Relaxed structures from a DFT study of MoSi2 (I4/mmm); C11b structure, in shear on (001) along [100]

They can include metastable forms, forms that only their symmetry keeps from distorting, and reference structures, such as a clean host or a free molecule. Many lattices were held, and may come from another functional.

The crystal (MoSi2), relaxed in r2SCAN with its shear strain held at 1.4% and its other strains free:
{"group": "C2/m", "cell": {"a": 8.407, "b": 3.202, "c": 3.202, "beta": 111.59}, "sites": [["Mo", "2a", 0, 0, 0], ["Si", "4i", 0.1647, 0.5, 0.664]]}

The crystal (MoSi2), relaxed in r2SCAN with its shear strain held at 3.5% and its other strains free:
{"group": "C2/m", "cell": {"a": 8.351, "b": 3.204, "c": 3.202, "beta": 110.53}, "sites": [["Mo", "2a", 0, 0, 0], ["Si", "4i", 0.1647, 0.5, 0.6629]]}

The crystal (MoSi2), relaxed in r2SCAN with its shear strain held at 7% and its other strains free:
{"group": "C2/m", "cell": {"a": 8.266, "b": 3.209, "c": 3.201, "beta": 108.73}, "sites": [["Mo", "2a", 0, 0, 0], ["Si", "4i", 0.1645, 0.5, 0.6608]]}

The crystal (MoSi2), relaxed in r2SCAN with its shear strain held at 10.5% and its other strains free:
{"group": "C2/m", "cell": {"a": 8.202, "b": 3.217, "c": 3.2, "beta": 106.86}, "sites": [["Mo", "2a", 0, 0, 0], ["Si", "4i", 0.1643, 0.5, 0.6585]]}

The crystal (MoSi2), relaxed in r2SCAN with its shear strain held at 14% and its other strains free:
{"group": "C2/m", "cell": {"a": 8.154, "b": 3.229, "c": 3.196, "beta": 104.93}, "sites": [["Mo", "2a", 0, 0, 0], ["Si", "4i", 0.1641, 0.5, 0.6561]]}

The crystal (MoSi2), relaxed in r2SCAN with its shear strain held at 17.5% and its other strains free:
{"group": "C2/m", "cell": {"a": 8.127, "b": 3.244, "c": 3.188, "beta": 102.94}, "sites": [["Mo", "2a", 0, 0, 0], ["Si", "4i", 0.1638, 0.5, 0.6529]]}

The crystal (MoSi2), relaxed in r2SCAN with its shear strain held at 21% and its other strains free:
{"group": "C2/m", "cell": {"a": 8.122, "b": 3.26, "c": 3.181, "beta": 100.92}, "sites": [["Mo", "2a", 0, 0, 0], ["Si", "4i", 0.1632, 0.5, 0.648]]}

The crystal (MoSi2), relaxed in r2SCAN with its shear strain held at 28% and its other strains free:
{"group": "C2/m", "cell": {"a": 8.389, "b": 3.243, "c": 3.174, "beta": 96.74}, "sites": [["Mo", "2a", 0, 0, 0], ["Si", "4i", 0.1526, 0.5, 0.5921]]}

The crystal (MoSi2), relaxed in r2SCAN with its shear strain held at 26.25% and its other strains free:
{"group": "C2/m", "cell": {"a": 8.254, "b": 3.259, "c": 3.175, "beta": 97.82}, "sites": [["Mo", "2a", 0, 0, 0], ["Si", "4i", 0.1564, 0.5, 0.6129]]}

The crystal (MoSi2), relaxed in r2SCAN with its shear strain held at 25.38% and its other strains free:
{"group": "C2/m", "cell": {"a": 8.203, "b": 3.265, "c": 3.176, "beta": 98.35}, "sites": [["Mo", "2a", 0, 0, 0], ["Si", "4i", 0.1582, 0.5, 0.6224]]}

The crystal (MoSi2), relaxed in r2SCAN with its shear strain held at 23.15% and its other strains free:
{"group": "C2/m", "cell": {"a": 8.144, "b": 3.264, "c": 3.179, "beta": 99.68}, "sites": [["Mo", "2a", 0, 0, 0], ["Si", "4i", 0.161, 0.5, 0.6369]]}

The crystal (MoSi2), relaxed in r2SCAN with its shear strain held at 24.5% and its other strains free:
{"group": "C2/m", "cell": {"a": 8.18, "b": 3.263, "c": 3.178, "beta": 98.88}, "sites": [["Mo", "2a", 0, 0, 0], ["Si", "4i", 0.1594, 0.5, 0.6291]]}

The crystal (MoSi2), relaxed in r2SCAN with its shear strain held at 23.91% and its other strains free:
{"group": "C2/m", "cell": {"a": 8.161, "b": 3.265, "c": 3.178, "beta": 99.23}, "sites": [["Mo", "2a", 0, 0, 0], ["Si", "4i", 0.1603, 0.5, 0.6335]]}

The crystal (MoSi2), relaxed in PBEsol with its shear strain held at 1.4% and its other strains free:
{"group": "C2/m", "cell": {"a": 8.409, "b": 3.192, "c": 3.192, "beta": 111.5}, "sites": [["Mo", "2a", 0, 0, 0], ["Si", "4i", 0.1649, 0.5, 0.6643]]}

The crystal (MoSi2), relaxed in PBEsol with its shear strain held at 3.5% and its other strains free:
{"group": "C2/m", "cell": {"a": 8.352, "b": 3.194, "c": 3.192, "beta": 110.45}, "sites": [["Mo", "2a", 0, 0, 0], ["Si", "4i", 0.1649, 0.5, 0.6633]]}

The crystal (MoSi2), relaxed in PBEsol with its shear strain held at 7% and its other strains free:
{"group": "C2/m", "cell": {"a": 8.271, "b": 3.199, "c": 3.19, "beta": 108.63}, "sites": [["Mo", "2a", 0, 0, 0], ["Si", "4i", 0.1648, 0.5, 0.6615]]}

The crystal (MoSi2), relaxed in PBEsol with its shear strain held at 10.5% and its other strains free:
{"group": "C2/m", "cell": {"a": 8.205, "b": 3.208, "c": 3.188, "beta": 106.77}, "sites": [["Mo", "2a", 0, 0, 0], ["Si", "4i", 0.1647, 0.5, 0.6597]]}

The crystal (MoSi2), relaxed in PBEsol with its shear strain held at 14% and its other strains free:
{"group": "C2/m", "cell": {"a": 8.161, "b": 3.219, "c": 3.184, "beta": 104.83}, "sites": [["Mo", "2a", 0, 0, 0], ["Si", "4i", 0.1646, 0.5, 0.658]]}

The crystal (MoSi2), relaxed in PBEsol with its shear strain held at 17.5% and its other strains free:
{"group": "C2/m", "cell": {"a": 8.134, "b": 3.233, "c": 3.176, "beta": 102.84}, "sites": [["Mo", "2a", 0, 0, 0], ["Si", "4i", 0.1644, 0.5, 0.6552]]}

The crystal (MoSi2), relaxed in PBEsol with its shear strain held at 21% and its other strains free:
{"group": "C2/m", "cell": {"a": 8.13, "b": 3.248, "c": 3.169, "beta": 100.82}, "sites": [["Mo", "2a", 0, 0, 0], ["Si", "4i", 0.164, 0.5, 0.6517]]}

The crystal (MoSi2), relaxed in PBEsol with its shear strain held at 28% and its other strains free:
{"group": "C2/m", "cell": {"a": 8.332, "b": 3.259, "c": 3.141, "beta": 96.55}, "sites": [["Mo", "2a", 0, 0, 0], ["Si", "4i", 0.155, 0.5, 0.6033]]}

The crystal (MoSi2), relaxed in PBEsol with its shear strain held at 26.25% and its other strains free:
{"group": "C2/m", "cell": {"a": 8.215, "b": 3.266, "c": 3.15, "beta": 97.67}, "sites": [["Mo", "2a", 0, 0, 0], ["Si", "4i", 0.159, 0.5, 0.6251]]}

The crystal (MoSi2), relaxed in PBEsol with its shear strain held at 24.5% and its other strains free:
{"group": "C2/m", "cell": {"a": 8.16, "b": 3.263, "c": 3.159, "beta": 98.76}, "sites": [["Mo", "2a", 0, 0, 0], ["Si", "4i", 0.1615, 0.5, 0.6383]]}

The crystal (MoSi2), relaxed in RPBE with its shear strain held at 1.4% and its other strains free:
{"group": "C2/m", "cell": {"a": 8.493, "b": 3.23, "c": 3.23, "beta": 111.55}, "sites": [["Mo", "2a", 0, 0, 0], ["Si", "4i", 0.1649, 0.5, 0.6643]]}

The crystal (MoSi2), relaxed in RPBE with its shear strain held at 3.5% and its other strains free:
{"group": "C2/m", "cell": {"a": 8.436, "b": 3.231, "c": 3.23, "beta": 110.49}, "sites": [["Mo", "2a", 0, 0, 0], ["Si", "4i", 0.1649, 0.5, 0.6633]]}

The crystal (MoSi2), relaxed in RPBE with its shear strain held at 7% and its other strains free:
{"group": "C2/m", "cell": {"a": 8.354, "b": 3.236, "c": 3.229, "beta": 108.68}, "sites": [["Mo", "2a", 0, 0, 0], ["Si", "4i", 0.1648, 0.5, 0.6615]]}

The crystal (MoSi2), relaxed in RPBE with its shear strain held at 10.5% and its other strains free:
{"group": "C2/m", "cell": {"a": 8.29, "b": 3.245, "c": 3.227, "beta": 106.81}, "sites": [["Mo", "2a", 0, 0, 0], ["Si", "4i", 0.1648, 0.5, 0.6596]]}

The crystal (MoSi2), relaxed in RPBE with its shear strain held at 14% and its other strains free:
{"group": "C2/m", "cell": {"a": 8.245, "b": 3.256, "c": 3.223, "beta": 104.88}, "sites": [["Mo", "2a", 0, 0, 0], ["Si", "4i", 0.1647, 0.5, 0.6578]]}

The crystal (MoSi2), relaxed in RPBE with its shear strain held at 17.5% and its other strains free:
{"group": "C2/m", "cell": {"a": 8.221, "b": 3.27, "c": 3.217, "beta": 102.9}, "sites": [["Mo", "2a", 0, 0, 0], ["Si", "4i", 0.1644, 0.5, 0.6548]]}

The crystal (MoSi2), relaxed in RPBE with its shear strain held at 21% and its other strains free:
{"group": "C2/m", "cell": {"a": 8.219, "b": 3.283, "c": 3.212, "beta": 100.89}, "sites": [["Mo", "2a", 0, 0, 0], ["Si", "4i", 0.164, 0.5, 0.6511]]}

The crystal (MoSi2), relaxed in RPBE with its shear strain held at 28% and its other strains free:
{"group": "C2/m", "cell": {"a": 8.458, "b": 3.283, "c": 3.192, "beta": 96.66}, "sites": [["Mo", "2a", 0, 0, 0], ["Si", "4i", 0.1541, 0.5, 0.5986]]}

The crystal (MoSi2), relaxed in RPBE with its shear strain held at 26.25% and its other strains free:
{"group": "C2/m", "cell": {"a": 8.33, "b": 3.294, "c": 3.199, "beta": 97.76}, "sites": [["Mo", "2a", 0, 0, 0], ["Si", "4i", 0.1581, 0.5, 0.6202]]}

The crystal (MoSi2), relaxed in RPBE with its shear strain held at 25.38% and its other strains free:
{"group": "C2/m", "cell": {"a": 8.286, "b": 3.297, "c": 3.202, "beta": 98.31}, "sites": [["Mo", "2a", 0, 0, 0], ["Si", "4i", 0.1598, 0.5, 0.629]]}

The crystal (MoSi2), relaxed in RPBE with its shear strain held at 23.41% and its other strains free:
{"group": "C2/m", "cell": {"a": 8.241, "b": 3.292, "c": 3.208, "beta": 99.49}, "sites": [["Mo", "2a", 0, 0, 0], ["Si", "4i", 0.1621, 0.5, 0.6411]]}

The crystal (MoSi2), relaxed in RPBE with its shear strain held at 24.5% and its other strains free:
{"group": "C2/m", "cell": {"a": 8.261, "b": 3.295, "c": 3.204, "beta": 98.84}, "sites": [["Mo", "2a", 0, 0, 0], ["Si", "4i", 0.1611, 0.5, 0.6358]]}
